Relaxed surfaces of Sc6As5S (C2/m)

Miller indices refer to the conventional cell with roughly a = 6.7 Å, b = 11.5 Å, c = 6.7 Å, beta = 109.5°. A slab's termination, or an adsorbate's site, needn't be the most stable one. Unless it was free, the lattice is the bulk crystal's, which may come from another functional.

A (131) slab with S2 beyond the crystal's formula (20 As, 6 S and 24 Sc atoms), relaxed in r2SCAN:
50
Lattice="8.59 0 0 3.4348 10.3133 0 0 0 28.4831" pbc="T T F"
S 6.516 8.361 8.432
As 9.362 2.571 10.048
As 4.253 4.336 10.026
As 11.07 7.739 10.031
As 5.832 9.665 10.128
S 5.877 0.855 10.157
As 7.723 5.888 10.175
Sc 5.147 6.91 10.158
Sc 8.446 8.488 10.194
Sc 8.352 0.03 10.296
Sc 3.384 1.861 10.313
Sc 6.809 3.414 10.325
Sc 10.258 5.142 10.348
Sc 9.375 2.538 12.847
Sc 5.925 0.823 12.87
As 3.359 1.689 12.915
As 6.8 3.4 12.925
Sc 4.23 4.283 12.856
S 10.256 5.128 12.916
Sc 7.662 5.98 12.873
As 5.077 6.852 12.86
Sc 11.094 7.71 12.852
As 8.511 8.557 12.89
Sc 5.957 9.388 12.919
As 11.955 10.276 12.897
As 9.386 2.547 15.543
As 5.927 0.813 15.562
Sc 3.359 1.66 15.627
Sc 6.801 3.401 15.614
As 4.226 4.261 15.567
Sc 10.256 5.123 15.624
As 7.665 5.982 15.587
Sc 5.065 6.871 15.565
As 11.103 7.699 15.601
Sc 8.525 8.548 15.636
S 5.941 9.403 15.624
Sc 11.956 10.277 15.618
Sc 5.924 0.791 18.164
Sc 9.382 2.544 18.152
Sc 4.211 4.083 18.167
Sc 7.83 5.931 18.191
As 8.473 0.066 18.319
S 6.818 3.366 18.294
As 5.205 6.606 18.35
Sc 11.16 7.739 18.315
Sc 5.882 9.356 18.292
As 8.518 8.531 18.443
As 3.344 1.602 18.455
As 1.724 5.085 18.475
S 4.56 7.927 20.042

A (131) slab with S2 beyond the crystal's formula (40 As, 10 S and 48 Sc atoms), relaxed in r2SCAN:
98
Lattice="10.8702 0 0 -5.4286 16.2997 0 0 0 28.4831" pbc="T T F"
S 3.604 11.765 8.44
As 8.169 0.047 10.049
As 2.731 0.056 10.05
As 5.439 2.739 10.046
As 2.691 5.422 10.021
As 8.154 5.461 10.034
As -0.043 8.18 10.046
As 5.4 8.213 10.023
As 0.007 13.612 10.037
As 2.52 10.748 10.116
S -0.005 2.76 10.192
S -2.783 10.913 10.173
Sc 5.373 10.978 10.191
Sc 2.789 13.597 10.157
As 5.545 13.721 10.165
Sc 5.45 0.039 10.31
Sc 0.015 0.074 10.337
Sc 2.731 2.737 10.3
Sc 8.142 2.753 10.309
Sc -0.022 5.467 10.312
Sc 5.434 5.471 10.27
Sc 2.69 8.051 10.339
Sc 8.116 8.167 10.301
Sc -0.174 10.899 10.312
Sc -2.683 13.663 10.331
Sc 5.435 2.766 12.84
Sc -0.009 8.197 12.846
Sc 5.431 8.195 12.835
S 5.443 0.04 12.885
Sc 8.159 0.038 12.866
Sc 2.724 0.055 12.86
Sc -0.005 2.767 12.882
As 2.719 2.759 12.903
As 8.147 2.76 12.925
As -0.007 5.48 12.924
Sc 2.713 5.475 12.85
As 5.429 5.481 12.901
Sc 8.144 5.477 12.861
As -2.727 8.19 12.915
S 2.716 8.19 12.894
Sc -2.724 10.911 12.879
As 0.014 10.912 12.906
Sc 2.754 10.937 12.885
As 5.437 10.916 12.881
As -2.69 13.635 12.944
Sc 0.021 13.628 12.857
As 2.73 13.634 12.862
Sc 5.456 13.633 12.869
As 0.003 0.052 12.95
As 5.43 2.772 15.539
As 2.704 0.042 15.555
As 8.148 0.044 15.61
Sc 5.429 0.054 15.619
As -0.015 2.758 15.59
Sc 2.706 2.768 15.6
Sc 8.142 2.757 15.64
Sc -0.002 5.471 15.632
As 2.713 5.478 15.555
Sc 5.431 5.487 15.616
S 8.149 5.476 15.584
Sc -2.712 8.186 15.629
As 0.004 8.186 15.56
Sc 2.722 8.184 15.604
As 5.44 8.193 15.555
As -2.701 10.909 15.581
Sc 0.019 10.905 15.627
As 2.737 10.918 15.577
Sc 5.452 10.908 15.618
Sc -2.673 13.623 15.642
As 0.022 13.631 15.605
S 5.455 13.63 15.601
Sc 2.701 13.661 15.571
Sc -0.013 0.041 15.658
Sc 2.69 0.068 18.163
Sc -0.03 2.755 18.196
Sc 5.426 2.787 18.151
Sc 2.71 5.445 18.165
Sc 8.148 5.464 18.156
Sc 0.006 8.168 18.175
Sc 5.454 8.179 18.188
Sc 2.753 10.74 18.175
Sc -2.681 10.893 18.186
Sc 5.613 13.61 18.159
Sc 8.09 0.016 18.316
As 5.335 0.142 18.329
S 2.696 2.763 18.291
S 0.042 10.894 18.321
Sc 0.079 13.708 18.299
As 8.136 2.759 18.437
As -0.004 5.456 18.443
As 5.429 5.468 18.429
As -2.692 8.182 18.44
As 5.477 10.899 18.416
As 2.895 13.435 18.358
As -0.004 0.021 18.468
As 2.714 8.125 18.455
As -2.626 13.622 18.462
S 1.865 14.487 20.048

A (131) slab (20 As, 4 S and 24 Sc atoms), relaxed in r2SCAN:
48
Lattice="8.59 0 0 3.4348 10.3133 0 0 0 23.0568" pbc="T T F"
As 3.447 1.716 7.34
As 6.858 3.447 7.33
As 1.726 5.17 7.322
As 8.581 8.594 7.329
As 12.019 10.3 7.324
S 5.155 6.875 7.47
Sc 6.011 0.861 7.611
Sc 0.859 2.581 7.567
Sc 4.287 4.291 7.594
Sc 7.735 6.015 7.595
Sc 11.159 7.736 7.593
Sc 6.017 9.463 7.587
Sc 8.587 0.003 10.133
Sc 3.435 1.721 10.137
Sc 6.877 3.44 10.141
Sc 1.717 5.156 10.148
Sc 8.584 8.593 10.137
S 6.015 0.86 10.183
As 9.446 2.579 10.2
As 4.292 4.295 10.208
As 7.734 6.015 10.209
Sc 5.152 6.876 10.158
As 11.162 7.738 10.207
As 6.013 9.458 10.193
As 8.586 0.002 12.848
As 3.438 1.723 12.849
As 8.593 8.593 12.85
Sc 6.013 0.862 12.909
Sc 9.443 2.578 12.916
As 6.874 3.438 12.857
Sc 4.295 4.297 12.92
S 10.305 5.158 12.874
Sc 7.732 6.014 12.924
As 5.152 6.873 12.864
Sc 2.58 7.737 12.919
Sc 6.012 9.455 12.899
Sc 1.719 5.156 15.446
Sc 8.584 0.003 15.462
Sc 3.443 1.727 15.463
Sc 6.87 3.436 15.49
Sc 5.148 6.868 15.469
Sc 8.596 8.595 15.463
S 6.009 9.456 15.586
As 6.004 0.847 15.734
As 0.871 2.57 15.726
As 4.282 4.302 15.717
As 7.735 6.031 15.732
As 2.584 7.737 15.728

A (131) slab with As5S5Sc4 beyond the crystal's formula (40 As, 12 S and 46 Sc atoms), relaxed in r2SCAN:
98
Lattice="10.8702 0 0 -5.4286 16.2997 0 0 0 28.4831" pbc="T T F"
S 4.618 7.273 8.479
S 4.656 14.501 8.482
As 0.076 8.118 10.041
As 5.392 2.736 10.078
As 8.144 5.467 10.061
As 5.578 8.457 10.128
As 2.716 10.851 10.061
As 5.596 13.279 10.114
As 0.074 13.623 10.054
Sc 2.828 13.571 10.134
As -2.74 16.268 10.064
As 8.061 0.102 10.191
S -0.042 2.688 10.194
As 2.611 5.341 10.174
Sc 5.381 5.514 10.175
Sc 2.819 8.164 10.154
S -2.479 10.868 10.207
Sc 5.376 16.224 10.202
Sc 5.408 0.032 10.335
Sc 2.69 2.675 10.315
Sc 8.095 2.757 10.33
Sc -0.032 5.414 10.312
Sc -2.567 8.206 10.272
Sc 0.083 10.865 10.276
Sc -2.561 13.531 10.277
Sc 2.785 10.859 12.744
Sc 2.712 5.433 12.845
Sc 0.039 8.156 12.832
Sc -2.709 10.869 12.806
Sc 5.426 13.562 12.849
Sc -2.737 16.296 12.847
S 5.416 -0.001 12.916
Sc -0.032 2.7 12.883
As 2.693 2.699 12.93
Sc 5.412 2.738 12.9
As -0.019 5.432 12.945
Sc 8.132 5.441 12.854
As 5.426 5.45 12.892
S 2.739 8.135 12.856
As -2.701 8.152 12.895
Sc 5.426 8.156 12.867
As 0.048 10.866 12.917
As 5.475 10.868 12.871
As -2.696 13.588 12.904
Sc 0.043 13.587 12.85
As 2.74 13.583 12.864
Sc 2.719 16.296 12.879
As 5.429 16.282 12.906
As 8.125 2.739 12.956
As 0.023 8.15 15.539
As 2.75 10.844 15.527
Sc 5.448 0.02 15.634
As 8.135 -0.001 15.62
As -0.043 2.716 15.566
As 5.399 2.714 15.612
As 2.706 5.43 15.589
Sc 5.448 5.426 15.616
S 8.136 5.447 15.627
Sc -2.708 8.149 15.638
Sc 2.742 8.141 15.629
As 5.448 8.132 15.592
Sc 5.462 10.844 15.583
As -2.688 10.883 15.553
Sc 0.036 10.882 15.6
Sc -2.687 13.586 15.636
As 0.017 13.6 15.577
Sc 2.727 13.585 15.604
S 5.458 13.584 15.567
As -2.728 16.294 15.579
Sc 5.403 16.295 15.633
Sc 2.714 2.714 15.677
Sc 8.09 2.723 15.739
Sc -0.034 5.426 15.651
Sc 5.466 13.55 18.148
Sc 2.565 0.051 18.206
Sc -0.078 2.717 18.207
Sc 2.572 5.376 18.212
Sc 0.036 8.169 18.171
Sc 2.779 10.825 18.153
Sc -2.686 10.907 18.168
Sc 8.047 0.011 18.349
S 2.483 2.714 18.276
Sc 8.055 5.418 18.329
Sc 5.494 8.068 18.308
As -2.607 8.242 18.309
S 0.047 10.894 18.289
As 2.814 13.48 18.292
Sc 0.07 13.658 18.281
As 5.279 0.303 18.369
As 8.158 2.731 18.422
As 5.296 5.125 18.355
As -0.071 5.465 18.442
As 2.73 8.115 18.422
As 5.482 10.847 18.405
As -2.684 13.614 18.419
As 5.372 16.259 18.429
S 6.256 6.309 20.004
S 0.79 15.381 20.001
